Relaxed structures: InAs0.875Sb0.125/In0.1875Al0.8125As0.4375Sb0.5625 on GaSb(001)

Each layer is strained to the substrate's lattice, and an alloy is one quasirandom cell.

A superlattice of the two layers (Al20As32In28Sb16), relaxed in r2SCAN:
96
Lattice="8.6394 0 0 0 8.6394 0 0 0 36.2617" pbc="T T T"
In 0.118 4.313 0.632
In 4.181 4.233 0.683
In 0.011 0.023 0.756
In 4.309 0.071 0.848
Sb 6.481 4.314 2.242
As 2.137 0.016 2.338
As 6.5 0.019 2.318
As 2.138 4.305 2.322
In 2.156 6.481 3.847
In 6.488 2.1 3.918
In 2.147 2.161 3.869
In 6.477 6.553 3.901
As 0.01 2.152 5.405
As 4.306 2.152 5.411
As 0.01 6.488 5.407
As 4.305 6.491 5.408
In 0.008 0.014 6.927
In 4.321 4.322 6.937
In 8.638 4.306 6.913
In 4.309 0.001 6.952
As 2.143 0.019 8.458
As 6.494 0.018 8.458
As 2.143 4.3 8.455
As 6.497 4.3 8.454
In 2.075 6.486 9.934
In 6.574 6.475 9.946
In 2.154 2.151 10.017
In 6.486 2.162 10.028
As 0.009 2.147 11.566
As 4.312 2.148 11.553
As 0.012 6.496 11.566
Sb 4.317 6.475 11.555
In 0.002 0.006 13.138
In 0.064 4.319 13.072
In 4.325 0.079 13.182
In 4.246 4.222 13.162
As 2.164 0.01 14.676
As 6.481 0.014 14.698
As 2.133 4.306 14.711
Sb 6.499 4.308 14.786
In 2.169 2.143 16.225
In 2.174 6.494 16.214
In 6.467 2.029 16.378
In 6.46 6.611 16.359
As 0.054 2.02 17.784
As 0.049 6.605 17.797
As 4.263 2.137 17.873
As 4.265 6.505 17.872
In 0.012 4.295 19.141
Al 0.137 0.013 19.207
Al 4.184 0.002 19.209
Al 4.297 4.321 19.157
Sb 6.478 0.02 20.591
As 2.163 0.016 20.68
Sb 2.229 4.307 20.813
Sb 6.404 4.293 20.775
Al 2.098 6.633 22.142
Al 2.176 2.008 22.207
Al 6.564 6.548 22.166
Al 6.462 2.077 22.262
As 0.01 2.007 23.519
As 0.006 6.637 23.505
As 4.311 2.068 23.613
Sb 4.336 6.523 23.634
In 8.631 4.326 24.853
Al 8.63 0.001 25.012
Al 4.338 4.179 24.951
Al 4.34 0.091 25.132
As 6.507 0.042 26.445
As 2.143 8.597 26.354
Sb 2.222 4.372 26.488
Sb 6.431 4.279 26.579
Al 2.185 6.641 27.863
Al 6.456 6.646 27.893
In 2.091 2.031 27.997
Al 6.571 1.991 28.01
Sb 0.014 6.619 29.388
As 8.557 1.994 29.473
Sb 4.304 6.573 29.491
Sb 4.403 2.098 29.583
In 8.615 4.227 30.869
Al 0.065 0.092 31.027
Al 4.327 4.353 30.995
Al 4.219 8.635 31.181
As 2.096 0.048 32.506
Sb 6.513 0.017 32.572
Sb 2.192 4.303 32.559
Sb 6.433 4.31 32.606
Al 2.038 6.621 33.915
Al 2.154 2.044 34.024
Al 6.612 6.497 34.087
Al 6.465 2.145 34.157
As 0.034 2.13 35.386
As 4.268 2.093 35.403
As 0.06 6.524 35.414
Sb 4.272 6.533 35.379
